Relaxed structures: Pnma SrGd2O4(001) on F-43m GaAs(110)

2 cells of SrGd2O4(001) on 3 of GaAs(110), with [010] along [1-1-2]; the film is strained by +0.3% and −2.7% in the plane and +0.9% along its normal. The learned potential PET-MAD placed the film on the substrate, for up to three pairs of terminations. DFT then relaxed up to 6 Å on each side of the interface, with the rest of the substrate held and the rest of the film rigid, and the same atoms of each slab alone.

The interface (36 As, 36 Ga, 32 Gd, 64 O and 16 Sr atoms), relaxed in r2SCAN+rVV10:
184
Lattice="3.9949 5.6497 0 -7.9899 5.6497 0 0 0 60.48" pbc="T T F"
As -0.008 1.229 6.88
As -4.003 6.878 6.88
As -0.008 6.878 6.88
Ga -2.005 2.421 7.549
Ga -6 8.071 7.549
Ga -2.005 8.071 7.549
Ga -0.001 0.015 9.033
Ga -3.996 5.665 9.033
Ga -0.001 5.665 9.033
As -5.995 4.246 9.133
As -2 4.246 9.133
As 1.995 4.246 9.133
As -0.001 1.387 11.099
Ga -1.998 2.811 11.131
As -3.996 7.037 11.099
As -0.001 7.037 11.099
Ga -5.993 8.46 11.131
Ga -1.998 8.46 11.131
Ga 0 0 13.113
As -5.992 4.237 13.113
As -1.998 4.237 13.113
As 1.998 4.237 13.113
Ga -3.995 5.65 13.113
Ga 0 5.65 13.113
As 0 1.412 15.11
Ga -1.998 2.825 15.11
Ga 1.998 2.825 15.11
As -3.995 7.062 15.11
As 0 7.062 15.11
Ga -1.998 8.475 15.11
Ga 0 0 17.107
As -5.992 4.237 17.107
As -1.998 4.237 17.107
As 1.998 4.237 17.107
Ga -3.995 5.65 17.107
Ga 0 5.65 17.107
As 0 1.412 19.105
Ga -1.998 2.825 19.105
Ga 1.998 2.825 19.105
As -3.995 7.062 19.105
As 0 7.062 19.105
Ga -1.998 8.475 19.105
Ga 0 0 21.102
As -5.992 4.237 21.102
As -1.998 4.237 21.102
As 1.998 4.237 21.102
Ga -3.995 5.65 21.102
Ga 0 5.65 21.102
As 0 1.412 23.1
Ga -1.998 2.825 23.1
Ga 1.998 2.825 23.1
As -3.995 7.062 23.1
As 0 7.062 23.1
Ga -1.998 8.475 23.1
Ga -4.018 11.252 25.042
As -5.974 4.25 25.105
As -2.02 4.231 25.102
As 1.965 4.232 25.08
Ga -3.982 5.677 25.099
Ga -0.027 5.662 25.131
As -0.009 1.362 26.98
Ga -1.986 2.789 27.073
Ga 1.92 2.856 27.096
As -3.99 7.163 27.051
Ga -1.967 8.515 27.121
As -0.014 7.036 27.202
Ga -3.784 5.636 28.898
As -5.997 4.5 29.011
Ga -0.053 5.441 29.105
Ga -0.394 0.424 29.196
As -2.025 3.98 29.186
As 1.961 4.058 29.171
O -1.674 9.225 30.631
O -3.65 6.385 30.664
O -0.116 6.13 30.995
Sr -5.508 7.681 31.475
Sr -3.483 10.487 31.747
Gd -1.92 7.284 31.837
Gd -3.867 4.429 31.902
Gd 1.908 6.768 31.918
Gd -0.18 3.968 32.011
O 0.192 1.696 32.329
O -2.171 3.205 32.375
O 2.085 4.471 32.354
O -5.497 5.569 33.097
O -3.606 8.437 33.094
O -2.406 5.683 33.366
O -0.604 8.309 33.389
O -0.024 3.911 34.24
O 1.956 6.628 34.192
Gd 0.209 1.569 34.614
Gd 2.226 4.361 34.599
Gd -4.046 6.684 34.622
Gd -2.035 9.479 34.674
Sr -2.449 3.421 34.924
Sr -0.458 6.268 35.09
O -3.735 10.725 35.45
O -5.753 7.862 35.486
O -4.509 4.892 35.862
O -2.58 7.741 35.914
O -0.533 2.076 36.673
O 1.465 4.901 36.673
O -1.731 5.053 37.098
O 0.266 7.878 37.098
Sr -6.446 6.25 37.467
Sr -4.448 9.075 37.467
Gd -0.035 3.846 37.934
Gd 1.962 6.671 37.934
Gd -3.772 4.404 37.965
Gd -1.774 7.228 37.965
O -4.008 6.637 38.337
O -2.01 9.462 38.337
O 1.605 2.73 39.098
O 3.602 5.555 39.098
O -1.502 2.723 39.497
O 0.496 5.547 39.497
O -3.876 4.467 40.257
O -1.879 7.292 40.257
Gd -4.112 6.702 40.63
Gd -2.115 9.527 40.63
Gd 0.14 1.61 40.659
Gd 2.137 4.434 40.659
Sr -1.44 4.851 41.127
Sr 0.557 7.676 41.127
O -6.154 6.051 41.495
O -4.157 8.876 41.495
O 0.637 3.378 41.921
O 2.634 6.203 41.921
O -3.356 6.201 42.715
O -1.359 9.026 42.715
O -2.159 3.226 43.145
O -0.162 6.05 43.145
Sr -5.436 7.675 43.511
Sr -3.438 10.5 43.511
Gd -0.118 3.878 44.008
Gd -3.856 4.435 43.978
Gd 1.879 6.703 44.008
Gd -1.858 7.26 43.978
O 0.118 1.642 44.381
O 2.116 4.466 44.381
O -5.496 5.548 45.14
O -3.499 8.373 45.14
O -2.391 5.556 45.54
O -0.394 8.381 45.54
O -0.014 3.812 46.299
O 1.983 6.636 46.299
Gd 0.222 1.577 46.672
Gd 2.22 4.401 46.672
Gd -4.03 6.671 46.702
Gd -2.033 9.496 46.702
Sr -2.451 3.428 47.17
Sr -0.453 6.253 47.17
O -5.727 7.878 47.54
O -3.73 10.703 47.54
O -4.527 4.901 47.964
O -2.529 7.726 47.964
O -0.533 2.076 48.759
O 1.465 4.901 48.759
O -1.766 5.066 49.159
O 0.232 7.891 49.159
Sr -6.485 6.282 49.564
Sr -4.488 9.107 49.564
Gd -0.046 3.851 49.981
Gd -3.766 4.362 50.031
Gd 1.952 6.676 49.981
Gd -1.769 7.187 50.031
O -4.017 6.658 50.368
O -2.02 9.483 50.368
O 1.562 2.715 51.128
O 3.559 5.539 51.128
O -1.679 2.885 51.386
O 0.318 5.71 51.386
O -3.975 4.51 52.425
O -1.978 7.335 52.425
Gd -4.361 6.901 52.496
Gd -2.363 9.726 52.496
Gd 0.005 1.693 52.79
Gd 2.003 4.518 52.79
Sr -1.531 4.898 52.923
Sr 0.467 7.723 52.923
O -6.233 6.107 53.188
O -4.235 8.931 53.188
O 0.245 3.641 53.69
O 2.243 6.466 53.69

The strained slab of Pnma SrGd2O4(001) alone (32 Gd, 64 O and 16 Sr atoms), relaxed in r2SCAN+rVV10:
112
Lattice="3.9949 5.6497 0 -7.9899 5.6497 0 0 0 35.84" pbc="T T F"
O -3.865 6.529 6.464
O -1.867 9.354 6.464
O -2.324 3.321 6.875
O -0.327 6.146 6.875
Sr -5.624 7.773 7.259
Sr -3.626 10.598 7.259
Gd -4.068 4.554 7.356
Gd -2.07 7.379 7.356
Gd -0.483 4.137 7.693
Gd 1.514 6.962 7.693
O -0.066 1.724 7.768
O 1.932 4.549 7.768
O -5.764 5.753 8.805
O -3.766 8.578 8.805
O -2.452 5.529 9.019
O -0.454 8.354 9.019
O -0.102 3.868 9.854
O 1.896 6.692 9.854
Gd 0.184 1.547 10.159
Gd 2.182 4.372 10.159
Gd -4.089 6.687 10.216
Gd -2.091 9.512 10.216
Sr -2.527 3.462 10.689
Sr -0.529 6.287 10.689
O -5.806 7.901 11.071
O -3.808 10.726 11.071
O -4.595 4.926 11.477
O -2.597 7.751 11.477
O -0.584 2.09 12.257
O 1.413 4.915 12.257
O -1.783 5.066 12.682
O 0.214 7.891 12.682
Sr -6.498 6.263 13.052
Sr -4.5 9.088 13.052
Gd -0.087 3.859 13.518
Gd -3.823 4.417 13.549
Gd 1.911 6.684 13.518
Gd -1.826 7.242 13.549
O -4.059 6.65 13.922
O -2.062 9.475 13.922
O 1.553 2.743 14.682
O 3.55 5.568 14.682
O -1.554 2.736 15.081
O 0.444 5.561 15.081
O -3.928 4.48 15.841
O -1.931 7.305 15.841
Gd 0.088 1.623 16.243
Gd 2.086 4.448 16.243
Gd -4.164 6.716 16.214
Gd -2.166 9.541 16.214
Sr -1.492 4.864 16.711
Sr 0.506 7.689 16.711
O -6.206 6.065 17.079
O -4.208 8.889 17.079
O 0.585 3.391 17.505
O 2.583 6.216 17.505
O -3.408 6.214 18.299
O -1.41 9.039 18.299
O -2.211 3.239 18.729
O -0.214 6.064 18.729
Sr -5.488 7.688 19.095
Sr -3.49 10.513 19.095
Gd -0.17 3.892 19.592
Gd -3.907 4.448 19.563
Gd 1.827 6.716 19.592
Gd -1.91 7.273 19.563
O 0.066 1.655 19.965
O 2.064 4.48 19.965
O -5.548 5.562 20.724
O -3.551 8.387 20.724
O -2.443 5.569 21.124
O -0.445 8.394 21.124
O -0.066 3.825 21.883
O 1.932 6.65 21.883
Gd 0.171 1.59 22.257
Gd 2.168 4.415 22.257
Gd -4.082 6.684 22.287
Gd -2.085 9.509 22.287
Sr -2.502 3.442 22.754
Sr -0.505 6.266 22.754
O -5.779 7.891 23.124
O -3.781 10.716 23.124
O -4.578 4.914 23.548
O -2.581 7.739 23.548
O -0.584 2.09 24.343
O 1.413 4.915 24.343
O -1.818 5.079 24.743
O 0.18 7.904 24.743
Sr -6.537 6.295 25.148
Sr -4.539 9.12 25.148
Gd -0.098 3.864 25.565
Gd -3.818 4.376 25.615
Gd 1.9 6.689 25.565
Gd -1.82 7.2 25.615
O -4.069 6.671 25.952
O -2.071 9.496 25.952
O 1.51 2.728 26.712
O 3.507 5.553 26.712
O -1.731 2.898 26.97
O 0.267 5.723 26.97
O -4.027 4.523 28.009
O -2.03 7.348 28.009
Gd -4.412 6.915 28.081
Gd -2.415 9.739 28.081
Gd -0.046 1.706 28.374
Gd 1.951 4.531 28.374
Sr -1.582 4.912 28.507
Sr 0.415 7.737 28.507
O -6.284 6.12 28.773
O -4.287 8.945 28.773
O 0.194 3.655 29.275
O 2.191 6.48 29.275
